Relaxed crystal structures

BaSmCuS3 (Cmcm), relaxed in r2SCAN:
{"group": "Cmcm", "cell": {"a": 4.059, "b": 13.561, "c": 10.443}, "sites": [["Ba", "4c", 0, 0.2557, 0.25], ["Sm", "4a", 0, 0, 0], ["Cu", "4c", 0, 0.5317, 0.25], ["S", "4c", 0, 0.9332, 0.25], ["S", "8f", 0, 0.3671, 0.5696]]}

CuInS2 (Pna21), relaxed in r2SCAN:
{"group": "Pna2_1", "cell": {"a": 6.763, "b": 7.799, "c": 6.432}, "sites": [["In", "4a", 0.0869, 0.1241, 0], ["Cu", "4a", 0.4164, 0.1258, 0.5022], ["S", "4a", 0.4287, 0.1116, 0.8594], ["S", "4a", 0.0925, 0.1387, 0.3877]]}

Cu3Zn2In3S8 (P-4), relaxed in r2SCAN:
{"group": "P-4", "cell": {"a": 5.485, "c": 11.036}, "sites": [["Zn", "1a", 0, 0, 0], ["Zn", "1c", 0.5, 0.5, 0], ["In", "1b", 0, 0, 0.5], ["Cu", "1d", 0.5, 0.5, 0.5], ["Cu", "2g", 0, 0.5, 0.2462], ["In", "2g", 0, 0.5, 0.7535], ["S", "4h", 0.2361, 0.2636, 0.1196], ["S", "4h", 0.7501, 0.2783, 0.3731]]}
